Relaxed structures: Im-3m V(110) on F-43m HoNiSb(110)

9 cells of V(110) on 2 of HoNiSb(110), with [1-1-1] along [1-1-2]; the film is strained by −0.7% and −0.7% in the plane and +1.1% along its normal. The learned potential PET-MAD placed the film on the substrate, for up to three pairs of terminations. DFT then relaxed up to 6 Å on each side of the interface, with the rest of the substrate held and the rest of the film rigid, and the same atoms of each slab alone.

The interface (Ho20Ni20Sb20V54), relaxed in r2SCAN+rVV10:
114
Lattice="4.4356 6.2729 0 -4.4356 6.2729 0 0 0 46.08" pbc="T T F"
Sb -2.218 6.336 6.513
Sb 2.218 6.336 6.513
Ho -2.221 3.187 6.569
Ho 2.215 3.187 6.569
Ni -0.004 1.501 6.764
Ni -0.004 7.774 6.764
Sb -0.002 3.149 8.808
Ni -2.218 4.68 8.827
Ni 2.217 4.68 8.827
Ho -4.435 6.272 8.833
Ho 0 6.272 8.833
Sb -0.002 9.422 8.808
Ni 0 1.568 11.067
Ho -2.218 3.136 11.067
Ho 2.218 3.136 11.067
Sb -2.218 6.273 11.067
Sb 2.218 6.273 11.067
Ni 0 7.841 11.067
Ho 0 0 13.285
Sb 0 3.136 13.285
Ni -2.218 4.705 13.285
Ni 2.218 4.705 13.285
Ho 0 6.273 13.285
Sb 0 9.409 13.285
Ni 0 1.568 15.503
Ho -2.218 3.136 15.503
Ho 2.218 3.136 15.503
Sb -2.218 6.273 15.503
Sb 2.218 6.273 15.503
Ni 0 7.841 15.503
Ho 0 0 17.721
Sb 0 3.136 17.721
Ni -2.218 4.705 17.721
Ni 2.218 4.705 17.721
Ho 0 6.273 17.721
Sb 0 9.409 17.721
Ni 0 1.568 19.939
Ho -2.218 3.137 19.939
Ho 2.218 3.136 19.939
Sb -2.218 6.273 19.939
Sb 2.218 6.273 19.939
Ni 0 7.841 19.939
Ni 2.223 4.686 22.137
Ho -4.401 6.266 22.145
Ho -0.035 6.265 22.135
Sb 0.03 3.126 22.169
Ni -2.216 4.688 22.166
Sb -0.013 9.4 22.179
Sb 2.192 6.318 24.195
Ni 0.012 1.556 24.348
Ho -2.185 3.179 24.369
Ni 0.009 7.811 24.351
Ho 2.238 3.165 24.477
Sb -2.197 6.283 24.462
Ho 4.193 5.96 26.416
Sb -0.096 2.83 26.65
Ho 0.248 5.982 26.595
Sb 0.245 9.138 26.651
Ni -2.254 4.777 26.843
Ni 2.362 3.811 27.253
V -1.745 3.738 28.883
V -2.764 6.513 28.986
V 1.179 7.897 29.017
V -1.244 8.595 29.032
V 0.223 10.744 29.004
V -0.726 1.098 29.057
V 0.864 3.257 29.141
V 2.207 5.348 29.128
V -0.383 5.817 29.353
V -1.246 2.396 31.093
V -2.306 5.152 31.127
V -3.229 7.955 31.136
V 0.735 9.371 31.075
V -1.714 10.064 31.142
V -0.267 12.164 31.138
V 0.24 4.49 31.226
V 1.722 6.59 31.169
V -0.795 7.284 31.176
V 0.241 10.763 33.245
V 0.728 3.093 33.282
V -1.765 3.787 33.268
V 2.233 5.175 33.299
V -0.27 5.871 33.314
V -2.75 6.579 33.281
V 3.672 7.274 33.26
V 1.218 7.974 33.274
V -1.253 8.656 33.271
V -1.244 2.391 35.395
V 0.234 4.482 35.395
V -2.23 5.179 35.395
V 1.713 6.573 35.395
V -0.752 7.27 35.395
V -3.216 7.967 35.395
V 0.727 9.361 35.395
V -1.737 10.058 35.395
V -0.259 12.149 35.395
V 0.73 3.084 37.546
V -1.735 3.781 37.546
V 2.208 5.175 37.546
V -0.256 5.872 37.546
V -2.72 6.569 37.546
V 3.687 7.266 37.546
V 1.222 7.963 37.546
V -1.242 8.66 37.546
V 0.237 10.751 37.546
V -1.239 2.385 39.537
V 0.239 4.476 39.537
V -2.225 5.173 39.537
V 1.718 6.567 39.537
V -0.747 7.264 39.537
V -3.211 7.961 39.537
V 0.732 9.355 39.537
V -1.732 10.052 39.537
V -0.254 12.143 39.537

The strained slab of Im-3m V(110) alone (V54), relaxed in r2SCAN+rVV10:
54
Lattice="4.4356 6.2729 0 -4.4356 6.2729 0 0 0 24" pbc="T T F"
V 0.739 3.067 6.816
V -1.725 3.764 6.816
V 2.218 5.158 6.816
V -0.246 5.855 6.816
V -2.711 6.552 6.816
V 3.696 7.249 6.816
V 1.232 7.946 6.816
V -1.232 8.643 6.816
V 0.247 10.734 6.816
V -1.232 2.371 8.831
V 0.247 4.462 8.831
V -2.218 5.159 8.831
V 1.725 6.553 8.831
V -0.739 7.25 8.831
V -3.203 7.947 8.831
V 0.74 9.341 8.831
V -1.725 10.038 8.831
V -0.246 12.129 8.831
V 0.739 3.069 10.948
V -1.725 3.766 10.948
V 2.217 5.16 10.948
V -0.247 5.857 10.948
V -2.711 6.554 10.948
V 3.696 7.251 10.948
V 1.232 7.948 10.948
V -1.232 8.645 10.948
V 0.246 10.736 10.948
V -1.232 2.372 13.053
V 0.246 4.463 13.053
V -2.218 5.16 13.053
V 1.725 6.554 13.053
V -0.739 7.251 13.053
V -3.204 7.948 13.053
V 0.739 9.342 13.053
V -1.725 10.039 13.053
V -0.247 12.13 13.053
V 0.742 3.065 15.203
V -1.722 3.762 15.203
V 2.22 5.156 15.203
V -0.244 5.853 15.203
V -2.708 6.55 15.203
V 3.699 7.247 15.203
V 1.235 7.944 15.203
V -1.23 8.641 15.203
V 0.249 10.732 15.203
V -1.227 2.366 17.194
V 0.251 4.457 17.194
V -2.213 5.154 17.194
V 1.73 6.548 17.194
V -0.734 7.245 17.194
V -3.199 7.942 17.194
V 0.744 9.336 17.194
V -1.72 10.033 17.194
V -0.242 12.124 17.194
